Relaxed surfaces of Tb4CoCd (F-43m)

Miller indices refer to the conventional cell with roughly a = 13.4 Å. A slab's termination, or an adsorbate's site, needn't be the most stable one. Unless it was free, the lattice is the bulk crystal's, which may come from another functional.

A (111) slab (8 Cd, 8 Co and 32 Tb atoms), relaxed in r2SCAN with the first 20 atoms held:
48
Lattice="9.4718 0 0 -4.7359 8.2028 0 0 0 29.1895" pbc="T T F"
Tb 0 3.405 11.829
Tb -1.787 6.5 11.829
Tb 1.787 6.5 11.829
Cd 1.509 0.871 13.62
Cd 7.963 0.871 13.62
Co 0 5.469 13.63
Cd 4.736 6.46 13.62
Tb 4.736 0.666 13.766
Tb 2.944 3.769 13.766
Tb 6.527 3.769 13.766
Tb 0 3.358 15.424
Tb -1.828 6.524 15.424
Tb 1.828 6.524 15.424
Cd 0 0 16.085
Tb 2.949 1.703 16.644
Tb 6.523 1.703 16.644
Tb 4.736 4.798 16.644
Co -2.074 4.271 17.016
Co 2.074 4.271 17.016
Co 0 7.863 17.016
Tb 1.8 1.039 7.788
Tb 7.672 1.039 7.788
Tb 4.736 6.124 7.788
Cd 4.736 2.734 8.349
Tb -1.83 4.412 8.939
Tb 1.83 4.412 8.939
Tb 0 7.582 8.939
Co 0 2.367 9.309
Co -2.686 7.019 9.309
Co 2.686 7.019 9.309
Tb 0 0 10.638
Tb 2.95 1.703 10.843
Tb 6.522 1.703 10.843
Tb 4.736 4.797 10.843
Tb 0 5.469 18.314
Tb 0 2.038 18.647
Tb -2.971 7.184 18.647
Tb 2.971 7.184 18.647
Tb 4.736 0.689 19.553
Tb 2.964 3.757 19.553
Tb 6.507 3.757 19.553
Co 4.736 2.734 21.192
Cd 0 3.755 21.29
Cd -1.484 6.325 21.29
Cd 1.484 6.325 21.29
Tb 1.956 1.129 21.532
Tb 7.516 1.129 21.532
Tb 4.736 5.945 21.532

A (111) slab (8 Cd, 8 Co and 32 Tb atoms), relaxed in r2SCAN with the first 17 atoms held:
48
Lattice="9.4718 0 0 -4.7359 8.2028 0 0 0 29.0558" pbc="T T F"
Tb 0 0 12.478
Tb 2.944 1.7 12.644
Tb 6.527 1.7 12.644
Tb 4.736 4.803 12.644
Tb 0 3.405 13.632
Tb -1.787 6.5 13.632
Tb 1.787 6.5 13.632
Cd 1.509 0.871 15.424
Cd 7.963 0.871 15.424
Co 0 5.469 15.434
Cd 4.736 6.46 15.424
Tb 4.736 0.666 15.569
Tb 2.944 3.769 15.569
Tb 6.527 3.769 15.569
Tb 0 3.358 17.227
Tb -1.828 6.524 17.227
Tb 1.828 6.524 17.227
Co 0 0 7.848
Cd 4.736 1.011 7.77
Tb 0 3.17 7.759
Cd 3.244 3.596 7.77
Cd 6.228 3.596 7.77
Tb -1.991 6.618 7.759
Tb 1.991 6.618 7.759
Tb 1.779 1.027 9.541
Tb 7.693 1.027 9.541
Tb 4.736 6.149 9.541
Cd 4.736 2.734 10.258
Tb -1.774 4.444 10.622
Tb 1.774 4.444 10.622
Tb 0 7.517 10.622
Co 0 2.437 11.046
Co -2.626 6.984 11.046
Co 2.626 6.984 11.046
Cd 0 0 17.928
Tb 2.967 1.713 18.452
Tb 6.505 1.713 18.452
Tb 4.736 4.777 18.452
Co -2.055 4.282 18.953
Co 2.055 4.282 18.953
Co 0 7.841 18.953
Tb 0 5.469 20.189
Tb 0 2.12 20.331
Tb -2.9 7.143 20.331
Tb 2.9 7.143 20.331
Tb 4.736 0.644 21.265
Tb 2.926 3.779 21.265
Tb 6.546 3.779 21.265

A (100) slab (8 Cd, 8 Co and 32 Tb atoms), relaxed in r2SCAN with the first 19 atoms held:
48
Lattice="9.4718 0 0 0 9.4718 0 0 0 27.9598" pbc="T T F"
Cd 1.509 4.736 11.438
Cd 7.963 4.736 11.438
Tb 4.736 4.736 11.69
Tb 2.949 1.787 12.505
Tb 6.523 1.787 12.505
Tb 2.949 7.685 12.505
Tb 6.523 7.685 12.505
Tb 0 0 13.32
Cd 0 3.227 13.572
Cd 0 6.245 13.572
Co 4.736 2.662 14.388
Co 4.736 6.81 14.388
Tb 2.908 4.736 14.561
Tb 6.564 4.736 14.561
Tb 4.736 0 15.032
Tb 1.792 1.792 15.854
Tb 7.68 1.792 15.854
Tb 1.792 7.68 15.854
Tb 7.68 7.68 15.854
Tb 1.662 0 7.874
Tb 7.81 0 7.874
Co 0 2.161 8.112
Co 0 7.311 8.112
Tb 0 4.736 8.215
Tb 2.826 2.892 9.124
Tb 6.646 2.892 9.124
Tb 2.826 6.58 9.124
Tb 6.646 6.58 9.124
Tb 4.736 0 9.954
Co 2.144 0 10.532
Co 7.328 0 10.532
Tb 0 1.805 10.558
Tb 0 7.667 10.558
Tb 0 4.736 16.745
Tb 4.736 2.882 17.13
Tb 4.736 6.589 17.13
Co 2.762 4.736 17.595
Co 6.71 4.736 17.595
Cd 3.133 0 18.09
Cd 6.339 0 18.09
Tb 0 0 18.292
Tb 1.861 2.935 19.147
Tb 7.611 2.935 19.147
Tb 1.861 6.536 19.147
Tb 7.611 6.536 19.147
Tb 4.736 4.736 19.862
Cd 4.736 1.486 20.092
Cd 4.736 7.986 20.092

A (110) slab (12 Cd, 12 Co and 48 Tb atoms), relaxed in r2SCAN:
72
Lattice="9.4718 0 0 0 13.3951 0 0 0 31.3053" pbc="T T F"
Cd 0 8.925 7.865
Co 4.736 8.083 8.733
Tb 2.284 6.698 9.052
Tb 7.188 6.698 9.052
Tb 2.931 10.004 9.178
Tb 6.541 10.004 9.178
Tb 0 12.083 9.252
Tb 0 9.021 10.771
Tb 1.856 1.306 10.93
Tb 7.616 1.306 10.93
Co 2.098 11.937 10.933
Co 7.374 11.937 10.933
Tb 4.736 12.583 10.942
Tb 0 4.284 10.966
Cd 3.253 4.401 10.997
Cd 6.219 4.401 10.997
Tb 4.736 7.566 11.126
Cd 4.736 2.238 12.39
Tb 1.779 6.7 12.705
Tb 7.692 6.7 12.705
Tb 2.908 10.076 12.719
Tb 6.563 10.076 12.719
Tb 0 12.135 12.668
Co 0 1.563 12.843
Co 4.736 8.255 13.673
Tb 2.965 -0.001 13.864
Tb 6.506 -0.001 13.864
Tb 1.793 3.323 13.857
Tb 7.678 3.323 13.857
Tb 4.736 5.437 13.897
Cd 0 9.007 14.121
Tb 0 0.833 15.653
Tb 4.736 2.543 15.653
Co 2.651 5.225 15.653
Co 6.82 5.225 15.653
Tb 0 5.849 15.653
Tb 2.87 8.007 15.653
Tb 6.601 8.007 15.653
Tb 4.736 10.827 15.653
Cd 1.486 11.147 15.653
Cd 7.986 11.147 15.653
Cd 0 9.007 17.185
Tb 2.965 -0.001 17.441
Tb 6.506 -0.001 17.441
Tb 1.793 3.323 17.448
Tb 7.678 3.323 17.448
Tb 4.736 5.437 17.408
Co 4.736 8.255 17.633
Co 0 1.563 18.462
Tb 1.779 6.7 18.601
Tb 7.692 6.7 18.601
Tb 2.908 10.076 18.586
Tb 6.563 10.076 18.586
Tb 0 12.135 18.637
Cd 4.736 2.238 18.915
Tb 4.736 7.566 20.18
Tb 0 4.284 20.339
Cd 3.253 4.401 20.308
Cd 6.219 4.401 20.308
Tb 1.856 1.306 20.376
Tb 7.616 1.306 20.376
Co 2.098 11.937 20.373
Co 7.374 11.937 20.373
Tb 4.736 12.583 20.363
Tb 0 9.021 20.534
Tb 2.931 10.004 22.127
Tb 6.541 10.004 22.127
Tb 0 12.083 22.053
Tb 2.284 6.698 22.254
Tb 7.188 6.698 22.254
Co 4.736 8.083 22.572
Cd 0 8.925 23.441

A (331) slab (16 Cd, 16 Co and 64 Tb atoms), relaxed in r2SCAN with the first 39 atoms held:
96
Lattice="9.4718 0 0 4.7359 20.6433 0 0 0 27.8075" pbc="T T F"
Tb 9.472 4.053 11.935
Cd 3.227 4.298 11.878
Cd 6.245 4.298 11.878
Tb 9.472 12.199 11.893
Tb 7.685 16.974 11.92
Tb 11.259 16.974 11.92
Tb 2.949 10.188 12.325
Tb 6.523 10.188 12.325
Tb 1.828 1.258 12.594
Tb 7.644 1.258 12.594
Tb 6.527 13.713 12.683
Tb 12.416 13.713 12.683
Tb 1.792 6.93 13.098
Tb 7.68 6.93 13.098
Tb 9.472 19.844 13.079
Co 6.81 19.216 13.227
Co 12.134 19.216 13.227
Co 4.736 8.557 13.609
Cd 4.736 2.567 13.836
Tb 4.736 16.59 13.846
Cd 9.472 9.48 13.971
Tb 9.472 14.924 14.239
Tb 4.736 5.928 14.481
Co 9.472 1.903 14.573
Tb 1.787 3.936 14.993
Tb 7.685 3.936 14.993
Tb 4.736 11.658 15.008
Cd 7.963 11.904 14.951
Cd 10.981 11.904 14.951
Tb 4.736 19.805 14.966
Tb 7.685 17.794 15.398
Tb 11.259 17.794 15.398
Tb 2.908 8.863 15.667
Tb 6.564 8.863 15.667
Tb 2.944 0.675 15.757
Tb 6.527 0.675 15.757
Tb 9.472 6.806 16.152
Tb 6.527 14.535 16.171
Tb 12.416 14.535 16.171
Cd 9.472 8.248 7.805
Tb 4.736 20.125 8.275
Tb 9.472 11.463 8.479
Tb 4.736 4.574 8.835
Co 4.736 7.062 8.788
Tb 2.932 9.348 8.914
Tb 6.54 9.348 8.914
Tb 9.472 17.054 8.865
Cd 6.238 17.317 8.99
Cd 12.706 17.317 8.99
Tb 1.78 2.571 9.367
Tb 7.691 2.571 9.367
Tb 1.875 6.168 9.572
Tb 7.597 6.168 9.572
Tb 7.643 14.298 9.58
Tb 11.3 14.298 9.58
Tb 4.736 12.221 10.013
Tb 7.674 19.948 10.132
Tb 11.27 19.948 10.132
Co 7.413 11.58 10.194
Co 11.53 11.58 10.194
Co 9.472 0.964 10.406
Tb 9.472 8.926 10.745
Cd 4.736 1.87 10.834
Cd 4.736 15.498 10.769
Tb 4.736 7.3 11.232
Co 9.472 14.971 11.414
Tb 4.736 18.975 11.47
Co 2.556 6.29 16.575
Co 6.916 6.29 16.575
Co 9.472 16.478 16.913
Cd 9.472 10.111 17.03
Tb 4.736 3.294 17.1
Tb 9.472 1.819 17.2
Cd 4.736 17.009 17.169
Tb 9.472 13.652 17.293
Co 4.736 9.489 17.648
Tb 4.736 6.597 17.912
Tb 9.472 19.269 17.944
Cd 6.213 19.432 17.98
Cd 12.731 19.432 17.98
Tb 2.908 11.483 18.073
Tb 6.564 11.483 18.073
Tb 1.748 4.589 18.51
Tb 7.724 4.589 18.51
Tb 1.958 8.152 18.687
Tb 7.514 8.152 18.687
Tb 7.624 16.443 18.819
Tb 11.32 16.443 18.819
Co 7.326 13.882 18.87
Co 11.617 13.882 18.87
Tb 2.567 1.408 19.336
Tb 6.905 1.408 19.336
Tb 4.736 14.31 19.281
Co 9.472 2.73 19.45
Cd 4.736 3.905 19.979
Tb 9.472 13.465 20.418
